Relaxed crystal structures

Cd3ZnS4 (I-42m), relaxed in HSE06:
{"group": "I-42m", "cell": {"a": 5.77, "c": 11.528}, "sites": [["Zn", "2a", 0, 0, 0], ["Cd", "2b", 0, 0, 0.5], ["Cd", "4d", 0, 0.5, 0.25], ["S", "8i", 0.236, 0.236, 0.1189]]}

HgZnSeS (R3m), relaxed in HSE06:
{"group": "R3m", "cell": {"a": 4.109, "c": 20.106}, "sites": [["Hg", "3a", 0, 0, 0], ["Zn", "3a", 0, 0, 0.4961], ["Se", "3a", 0, 0, 0.8684], ["S", "3a", 0, 0, 0.38]]}
